Relaxed surfaces of ScTaO4 (P2/c)

Miller indices refer to the conventional cell with roughly a = 4.8 Å, b = 5.7 Å, c = 5.1 Å, beta = 91.7°. A slab's termination, or an adsorbate's site, needn't be the most stable one. Unless it was free, the lattice is the bulk crystal's, which may come from another functional.

A (010) slab with H2O added as an adsorbate (2 H, 33 O, 8 Sc and 8 Ta atoms), relaxed in r2SCAN with the first 16 atoms held:
51
Lattice="4.6799 5.109 0 -4.9337 5.109 0 0 0 24.9609" pbc="T T F"
O -1.237 2.842 6.196
O -3.772 4.829 6.196
O 1.035 4.83 6.196
O -1.365 7.95 6.196
Sc -2.569 6.39 6.779
Sc 2.239 6.39 6.779
Ta -0.101 3.836 7.285
Ta -0.229 8.944 7.285
O 1.017 2.279 7.81
O -1.22 5.392 7.81
O 3.587 5.392 7.81
O 0.89 7.388 7.81
O -1.136 2.853 8.979
O -3.874 4.817 8.979
O 0.932 4.817 8.979
O -1.262 7.962 8.979
Ta -0.038 1.277 9.44
Ta -0.162 6.395 9.434
Sc -2.491 3.84 10.187
Sc 2.285 3.84 10.189
O 1.197 2.095 10.596
O -1.398 5.59 10.603
O 3.4 5.589 10.62
O 1.084 7.201 10.591
O 1.115 4.617 11.846
O -3.673 4.713 11.773
O -1.477 8.16 11.847
O -1.36 3.02 11.92
Sc 2.201 6.348 12.282
Sc -2.561 6.417 12.271
Ta -0.205 9.015 12.948
Ta -0.151 3.872 13.076
O 0.909 7.494 13.399
O -1.241 5.433 13.511
O 1.083 2.338 13.57
O 3.565 5.399 13.585
O 1.028 5.087 14.445
O -3.795 4.946 14.467
O -1.195 8.049 14.62
O -0.938 2.985 14.791
Ta -0.019 6.587 15.149
Ta 0.297 1.43 15.304
Sc 2.589 4.373 15.332
Sc -2.43 4.112 15.684
O 3.587 5.777 16.246
O 1.131 7.572 16.198
O 1.281 2.982 16.313
O -1.02 5.552 16.305
O -3.518 5.632 16.834
H -2.694 6.078 17.079
H 1.338 2.784 17.253

A (010) slab with H2O added as an adsorbate (2 H, 33 O, 8 Sc and 8 Ta atoms), relaxed in r2SCAN with the first 16 atoms held:
51
Lattice="4.6799 5.109 0 -4.9337 5.109 0 0 0 24.9609" pbc="T T F"
O -1.237 2.842 6.196
O -3.772 4.829 6.196
O 1.035 4.83 6.196
O -1.365 7.95 6.196
Sc -2.569 6.39 6.779
Sc 2.239 6.39 6.779
Ta -0.101 3.836 7.285
Ta -0.229 8.944 7.285
O 1.017 2.279 7.81
O -1.22 5.392 7.81
O 3.587 5.392 7.81
O 0.89 7.388 7.81
O -1.136 2.853 8.979
O -3.874 4.817 8.979
O 0.932 4.817 8.979
O -1.262 7.962 8.979
Ta -0.039 1.281 9.434
Ta -0.165 6.389 9.432
Sc -2.506 3.833 10.191
Sc 2.303 3.837 10.192
O 1.209 2.085 10.593
O -1.413 5.584 10.587
O 3.397 5.584 10.594
O 1.08 7.19 10.593
O -1.348 3.014 11.855
O -3.653 4.645 11.882
O 1.145 4.622 11.876
O -1.462 8.152 11.869
Sc -2.56 6.402 12.261
Sc 2.233 6.379 12.27
Ta -0.119 3.82 13.027
Ta -0.211 8.939 13.039
O -1.2 5.402 13.446
O 0.996 2.244 13.501
O 3.61 5.405 13.498
O 0.856 7.354 13.466
O -1.177 2.823 14.63
O 0.929 4.813 14.649
O -1.306 7.945 14.632
O -3.866 4.8 14.717
Ta -0.201 6.375 15.15
Ta -0.04 1.255 15.158
Sc 2.286 3.828 15.659
Sc -2.47 3.767 15.807
O -1.351 5.435 16.246
O 1.028 2.314 16.3
O 3.459 5.418 16.279
O 0.914 7.334 16.269
H -0.519 2.877 17.526
H -1.732 1.937 17.566
O -1.489 2.877 17.615

A (010) slab with NH3 added as an adsorbate (3 H, 1 N, 32 O, 8 Sc and 8 Ta atoms), relaxed in r2SCAN with the first 16 atoms held:
52
Lattice="4.6799 5.109 0 -4.9337 5.109 0 0 0 24.9609" pbc="T T F"
O -1.237 2.842 6.196
O -3.772 4.829 6.196
O 1.035 4.83 6.196
O -1.365 7.95 6.196
Sc -2.569 6.39 6.779
Sc 2.239 6.39 6.779
Ta -0.101 3.836 7.285
Ta -0.229 8.944 7.285
O 1.017 2.279 7.81
O -1.22 5.392 7.81
O 3.587 5.392 7.81
O 0.89 7.388 7.81
O -1.136 2.853 8.979
O -3.874 4.817 8.979
O 0.932 4.817 8.979
O -1.262 7.962 8.979
Ta -0.038 1.277 9.439
Ta -0.165 6.394 9.434
Sc -2.492 3.839 10.191
Sc 2.285 3.839 10.189
O 1.198 2.095 10.595
O -1.4 5.587 10.598
O 3.399 5.588 10.617
O 1.082 7.198 10.594
O -3.668 4.711 11.784
O -1.463 8.159 11.841
O -1.363 3.011 11.92
O 1.117 4.607 11.854
Sc 2.199 6.345 12.278
Sc -2.562 6.419 12.274
Ta -0.2 9.003 12.953
Ta -0.151 3.855 13.079
O 0.919 7.49 13.413
O -1.235 5.431 13.486
O 1.075 2.325 13.57
O 3.553 5.381 13.583
O -3.791 4.958 14.495
O 0.997 5.06 14.463
O -1.197 8.043 14.599
O -0.935 2.973 14.812
Ta -0.066 6.555 15.147
Ta 0.278 1.421 15.327
Sc 2.579 4.359 15.301
Sc -2.471 4.067 15.716
O 3.545 5.76 16.247
O 1.079 7.521 16.22
O 1.332 2.922 16.298
O -1.108 5.544 16.276
N -3.647 5.498 17.035
H 1.572 2.606 17.173
H -2.879 5.887 17.568
H -4.353 5.158 17.677

A (010) slab with NH3 added as an adsorbate (3 H, 1 N, 32 O, 8 Sc and 8 Ta atoms), relaxed in r2SCAN with the first 16 atoms held:
52
Lattice="4.6799 5.109 0 -4.9337 5.109 0 0 0 24.9609" pbc="T T F"
O -1.237 2.842 6.196
O -3.772 4.829 6.196
O 1.035 4.83 6.196
O -1.365 7.95 6.196
Sc -2.569 6.39 6.779
Sc 2.239 6.39 6.779
Ta -0.101 3.836 7.285
Ta -0.229 8.944 7.285
O 1.017 2.279 7.81
O -1.22 5.392 7.81
O 3.587 5.392 7.81
O 0.89 7.388 7.81
O -1.136 2.853 8.979
O -3.874 4.817 8.979
O 0.932 4.817 8.979
O -1.262 7.962 8.979
Ta -0.038 1.281 9.432
Ta -0.164 6.39 9.434
Sc -2.506 3.835 10.19
Sc 2.303 3.837 10.192
O 1.208 2.086 10.588
O -1.411 5.585 10.593
O 3.396 5.589 10.593
O 1.081 7.195 10.593
O -1.346 3.049 11.879
O -3.675 4.628 11.863
O 1.147 4.657 11.862
O -1.484 8.131 11.877
Sc -2.576 6.375 12.263
Sc 2.245 6.401 12.27
Ta -0.086 3.853 13.03
Ta -0.246 8.946 13.033
O 1.001 2.273 13.447
O -1.2 5.423 13.505
O 3.618 5.421 13.466
O 0.87 7.375 13.496
O -3.825 4.837 14.615
O 0.967 4.853 14.649
O -1.122 2.855 14.655
O -1.269 7.981 14.706
Ta 0.008 1.293 15.146
Ta -0.162 6.423 15.172
Sc -2.487 3.849 15.644
Sc 2.277 3.909 15.792
O 1.169 2.213 16.246
O -1.248 5.373 16.302
O 3.588 5.434 16.274
O 1.007 7.384 16.28
H 0.332 4.753 17.641
N 1.33 4.612 17.798
H 1.729 5.511 18.045
H 1.438 3.968 18.572

A (010) slab (32 O, 8 Sc and 8 Ta atoms), relaxed in r2SCAN with the first 16 atoms held:
48
Lattice="4.6799 5.109 0 -4.9337 5.109 0 0 0 24.9609" pbc="T T F"
O -1.237 2.842 6.196
O -3.772 4.829 6.196
O 1.035 4.83 6.196
O -1.365 7.95 6.196
Sc -2.569 6.39 6.779
Sc 2.239 6.39 6.779
Ta -0.101 3.836 7.285
Ta -0.229 8.944 7.285
O 1.017 2.279 7.81
O -1.22 5.392 7.81
O 3.587 5.392 7.81
O 0.89 7.388 7.81
O -1.136 2.853 8.979
O -3.874 4.817 8.979
O 0.932 4.817 8.979
O -1.262 7.962 8.979
Ta -0.038 1.281 9.435
Ta -0.165 6.39 9.434
Sc -2.505 3.835 10.191
Sc 2.302 3.836 10.191
O 1.207 2.086 10.593
O -1.411 5.585 10.593
O 3.397 5.586 10.594
O 1.08 7.194 10.593
O -1.348 3.031 11.867
O -3.664 4.641 11.867
O 1.145 4.64 11.867
O -1.475 8.14 11.867
Sc -2.569 6.39 12.271
Sc 2.239 6.391 12.272
Ta -0.101 3.836 13.026
Ta -0.23 8.945 13.026
O 0.995 2.263 13.48
O -1.199 5.407 13.481
O 3.608 5.408 13.482
O 0.868 7.374 13.483
O -1.155 2.838 14.65
O -3.853 4.835 14.65
O 0.955 4.836 14.648
O -1.284 7.946 14.649
Ta -0.035 1.283 15.176
Ta -0.165 6.39 15.175
Sc -2.505 3.835 15.681
Sc 2.305 3.839 15.682
O 1.1 2.277 16.264
O -1.301 5.395 16.264
O 3.508 5.399 16.266
O 0.97 7.383 16.265
